Relaxed structures: Fm-3m Co2MnSi(110) on Fd-3m Mg2GeO4(110)

2 cells of Co2MnSi(110) on 1 of Mg2GeO4(110), with [001] along [1-10]; the film is strained by +4.3% and +4.3% in the plane and −4.7% along its normal. The learned potential PET-MAD placed the film on the substrate, for up to three pairs of terminations. DFT then relaxed up to 6 Å on each side of the interface, with the rest of the substrate held and the rest of the film rigid, and the same atoms of each slab alone.

The interface (24 Co, 14 Ge, 28 Mg, 12 Mn, 56 O and 12 Si atoms), relaxed in r2SCAN+rVV10:
146
Lattice="5.813 0 0 0 8.2208 0 0 0 44.8" pbc="T T F"
O 2.907 1.043 6.689
Mg 2.905 7.395 6.717
O 2.904 5.51 6.778
Ge 2.905 2.056 8.071
Mg 1.589 5.014 8.092
Mg 4.221 5.012 8.091
O 1.411 7.191 8.093
O 4.403 7.188 8.092
O 1.477 3.071 8.175
O 4.332 3.071 8.177
Ge 0 8.011 8.562
Mg 5.812 3.098 9.469
O 5.811 5.191 9.496
O 2.906 0.982 9.604
O 2.906 5.163 9.649
Mg 2.905 7.173 9.601
O -0.001 1.071 9.68
Ge 5.811 6.112 11.039
O 1.418 7.195 11.014
O 4.393 7.195 11.014
Mg 1.488 1.073 11.071
Mg 4.324 1.074 11.071
O 1.438 3.105 11.065
O 4.374 3.105 11.064
Ge 2.906 4.101 11.056
O 0 1.03 12.507
O 2.907 1.026 12.507
Mg 0 3.083 12.51
O 0 5.136 12.512
O 2.907 5.14 12.512
Mg 2.907 7.193 12.51
Ge 0 0 13.963
Ge 2.907 2.055 13.963
O 1.45 3.085 13.963
O 4.362 3.085 13.963
Mg 1.453 5.138 13.963
Mg 4.36 5.138 13.963
O 1.456 7.191 13.963
O 4.357 7.191 13.963
O 0 1.03 15.419
O 2.907 1.026 15.419
Mg 0 3.083 15.416
O 0 5.136 15.413
O 2.907 5.14 15.413
Mg 2.907 7.193 15.416
Mg 1.453 1.028 16.869
Mg 4.36 1.028 16.869
O 1.45 3.081 16.869
O 4.362 3.081 16.869
Ge 2.907 4.11 16.869
Ge 0 6.166 16.869
O 1.456 7.195 16.869
O 4.357 7.195 16.869
O 0 1.03 18.32
O 2.907 1.026 18.32
Mg 0 3.083 18.323
O 0 5.136 18.325
O 2.907 5.14 18.325
Mg 2.907 7.193 18.323
Ge 0 0 19.776
Ge 2.907 2.055 19.776
O 1.45 3.085 19.776
O 4.362 3.085 19.776
Mg 1.453 5.138 19.776
Mg 4.36 5.138 19.776
O 1.456 7.191 19.776
O 4.357 7.191 19.776
O 0 1.03 21.232
O 2.907 1.026 21.232
Mg 0 3.083 21.229
O 0 5.136 21.226
O 2.907 5.14 21.226
Mg 2.907 7.193 21.229
Ge 2.906 4.082 22.649
Mg 1.445 1.029 22.694
Mg 4.368 1.029 22.695
O 1.445 3.079 22.701
O 4.368 3.079 22.701
Ge 0 6.154 22.695
O 1.447 7.187 22.674
O 4.366 7.187 22.674
O 2.905 1.033 24.134
O 2.907 5.139 24.072
Mg 2.906 7.187 24.088
O 0 1.016 24.162
O 0 5.123 24.164
Mg 5.812 3.035 24.267
Ge 2.905 2.164 25.527
Mg 1.518 5.096 25.51
Mg 4.296 5.096 25.509
O 1.413 7.141 25.556
O 4.399 7.143 25.556
Ge 5.812 0.043 25.698
O 1.457 3.132 25.654
O 4.354 3.13 25.656
Mg 2.906 7.367 26.809
O 2.9 1.096 26.929
O 2.909 5.351 26.916
Co 1.387 3.15 28.739
Co 4.412 3.153 28.738
Mn 2.902 1.098 28.818
Mn 2.891 5.225 28.756
Co 1.286 7.244 28.934
Co 4.51 7.245 28.935
Si 5.805 1.101 28.995
Si 5.81 5.176 29.032
Mn 5.806 3.139 30.75
Si 2.899 3.152 30.718
Co 1.451 1.087 30.791
Co 4.347 1.088 30.792
Co 1.467 5.194 30.803
Co 4.331 5.193 30.798
Si 2.898 7.247 30.766
Mn 5.805 7.253 30.884
Mn 2.899 1.094 32.719
Si 5.806 1.098 32.72
Co 1.471 3.142 32.691
Co 4.327 3.142 32.691
Mn 2.9 5.188 32.728
Si 5.804 5.182 32.718
Co 4.307 7.25 32.73
Co 1.491 7.25 32.731
Co 1.446 1.083 34.637
Co 4.352 1.083 34.637
Si 2.899 3.138 34.637
Mn 5.806 3.138 34.637
Co 1.446 5.193 34.637
Co 4.352 5.193 34.637
Si 2.899 7.248 34.637
Mn 5.806 7.248 34.637
Mn 2.899 1.083 36.514
Si 5.806 1.083 36.514
Co 1.446 3.138 36.514
Co 4.352 3.138 36.514
Mn 2.899 5.193 36.514
Si 5.806 5.193 36.514
Co 1.446 7.248 36.514
Co 4.352 7.248 36.514
Co 1.446 1.083 38.391
Co 4.352 1.083 38.391
Si 2.899 3.138 38.391
Mn 5.806 3.138 38.391
Co 1.446 5.193 38.391
Co 4.352 5.193 38.391
Si 2.899 7.248 38.391
Mn 5.806 7.248 38.391

The strained slab of Fm-3m Co2MnSi(110) alone (24 Co, 12 Mn and 12 Si atoms), relaxed in r2SCAN+rVV10:
48
Lattice="5.813 0 0 0 8.2208 0 0 0 22.4" pbc="T T F"
Mn 2.905 1.05 6.331
Mn 2.905 5.161 6.331
Co 1.362 3.105 6.354
Co 4.447 3.105 6.354
Co 1.362 7.216 6.354
Co 4.447 7.216 6.354
Si 5.811 1.05 6.5
Si 5.811 5.161 6.5
Si 2.905 3.105 8.246
Si 2.905 7.216 8.246
Co 1.452 1.05 8.302
Co 4.357 1.05 8.302
Mn 5.811 3.105 8.323
Co 1.452 5.161 8.302
Co 4.357 5.161 8.302
Mn 5.811 7.216 8.323
Mn 2.905 1.05 10.221
Si 5.811 1.05 10.22
Co 1.486 3.105 10.215
Co 4.323 3.105 10.215
Mn 2.905 5.161 10.221
Si 5.811 5.161 10.22
Co 1.486 7.216 10.215
Co 4.323 7.216 10.215
Co 1.451 1.05 12.139
Co 4.358 1.05 12.139
Si 2.905 3.105 12.139
Mn 5.811 3.105 12.139
Co 1.451 5.161 12.139
Co 4.358 5.161 12.139
Si 2.905 7.216 12.139
Mn 5.811 7.216 12.139
Mn 2.905 1.05 14.015
Si 5.811 1.05 14.015
Co 1.451 3.105 14.015
Co 4.358 3.105 14.015
Mn 2.905 5.161 14.015
Si 5.811 5.161 14.015
Co 1.451 7.216 14.015
Co 4.358 7.216 14.015
Co 1.451 1.05 15.893
Co 4.358 1.05 15.893
Si 2.905 3.105 15.893
Mn 5.811 3.105 15.893
Co 1.451 5.161 15.893
Co 4.358 5.161 15.893
Si 2.905 7.216 15.893
Mn 5.811 7.216 15.893

The interface (24 Co, 14 Ge, 28 Mg, 12 Mn, 56 O and 12 Si atoms), relaxed in r2SCAN+rVV10:
146
Lattice="5.813 0 0 0 8.2208 0 0 0 44.8" pbc="T T F"
O 5.525 0.49 6.564
Mg 3.732 8.115 6.636
O 2.497 1.212 6.896
O 4.389 6.987 8.147
Ge 0.138 8.104 8.098
Ge 2.799 2.208 8.237
O 4.234 3.234 8.233
O 1.515 7.002 8.163
O 1.434 3.309 8.289
Mg 1.44 5.15 8.632
Mg 4.329 5.1 8.575
Mg 5.754 2.958 9.521
O 0.042 0.932 9.572
Mg 2.935 7.283 9.611
O 2.915 1.078 9.69
O 5.776 5.124 9.834
O 2.908 5.2 9.863
Mg 1.46 1.031 11.13
Mg 4.362 1.029 11.136
O 1.438 3.066 11.164
O 4.372 3.061 11.157
Ge 2.903 4.057 11.224
Ge 5.807 6.214 11.227
O 1.457 7.21 11.157
O 4.354 7.224 11.159
O 0 1.03 12.622
O 2.907 1.026 12.622
Mg 0 3.083 12.625
O 0 5.136 12.627
O 2.907 5.14 12.627
Mg 2.907 7.193 12.625
Ge 0 0 14.078
Ge 2.907 2.055 14.078
O 1.45 3.085 14.078
O 4.362 3.085 14.078
Mg 1.453 5.138 14.078
Mg 4.36 5.138 14.078
O 1.456 7.191 14.078
O 4.357 7.191 14.078
O 0 1.03 15.534
O 2.907 1.026 15.534
Mg 0 3.083 15.531
O 0 5.136 15.528
O 2.907 5.14 15.528
Mg 2.907 7.193 15.531
Mg 1.453 1.028 16.984
Mg 4.36 1.028 16.984
O 1.45 3.081 16.984
O 4.362 3.081 16.984
Ge 2.907 4.11 16.984
Ge 0 6.166 16.984
O 1.456 7.195 16.984
O 4.357 7.195 16.984
O 0 1.03 18.435
O 2.907 1.026 18.435
Mg 0 3.083 18.438
O 0 5.136 18.44
O 2.907 5.14 18.44
Mg 2.907 7.193 18.438
Ge 0 0 19.891
Ge 2.907 2.055 19.891
O 1.45 3.085 19.891
O 4.362 3.085 19.891
Mg 1.453 5.138 19.891
Mg 4.36 5.138 19.891
O 1.456 7.191 19.891
O 4.357 7.191 19.891
O 0 1.03 21.347
O 2.907 1.026 21.347
Mg 0 3.083 21.344
O 0 5.136 21.341
O 2.907 5.14 21.341
Mg 2.907 7.193 21.344
Mg 1.45 1.033 22.799
Mg 4.363 1.033 22.799
O 1.444 3.087 22.812
O 4.369 3.087 22.812
Ge 2.907 4.098 22.789
Ge 0 6.15 22.801
O 1.442 7.188 22.785
O 4.371 7.188 22.784
O 2.906 1.024 24.196
O 2.906 5.137 24.247
Mg 2.907 7.172 24.189
O 0 1.013 24.323
O 0 5.144 24.28
Mg 0 3.058 24.367
Ge 2.906 2.181 25.581
O 1.444 7.118 25.648
O 4.369 7.118 25.646
O 1.467 3.153 25.703
O 4.345 3.154 25.701
Mg 1.459 5.092 25.698
Mg 4.354 5.093 25.698
Ge 0 8.152 25.724
O 2.907 1.12 26.932
Mg 2.907 7.454 26.942
O 5.81 0.455 27.42
Co 1.41 3.328 28.729
Co 4.405 3.328 28.731
Mn 2.905 1.241 28.842
Mn 2.91 5.322 28.856
Co 1.359 7.251 28.933
Co 4.454 7.254 28.936
Si 0.002 1.304 28.956
Si 0 5.273 28.951
Co 1.435 1.187 30.746
Co 4.381 1.189 30.746
Mn 0.002 3.264 30.747
Si 2.906 3.252 30.717
Co 1.453 5.285 30.808
Co 4.364 5.283 30.806
Si 2.909 7.34 30.774
Mn 0.001 7.344 30.853
Si 0.002 1.192 32.707
Mn 2.909 1.19 32.69
Co 1.477 3.231 32.683
Co 4.34 3.23 32.682
Si 0.001 5.279 32.72
Mn 2.908 5.288 32.715
Co 1.493 7.348 32.716
Co 4.324 7.349 32.717
Co 1.455 1.177 34.628
Co 4.362 1.177 34.628
Mn 0.002 3.233 34.628
Si 2.908 3.233 34.628
Co 1.455 5.288 34.628
Co 4.362 5.288 34.628
Mn 0.002 7.343 34.628
Si 2.908 7.343 34.628
Si 0.002 1.177 36.505
Mn 2.908 1.177 36.505
Co 1.455 3.233 36.505
Co 4.362 3.233 36.505
Si 0.002 5.288 36.505
Mn 2.908 5.288 36.505
Co 1.455 7.343 36.505
Co 4.362 7.343 36.505
Co 1.455 1.177 38.382
Co 4.362 1.177 38.382
Mn 0.002 3.233 38.382
Si 2.908 3.233 38.382
Co 1.455 5.288 38.382
Co 4.362 5.288 38.382
Mn 0.002 7.343 38.382
Si 2.908 7.343 38.382
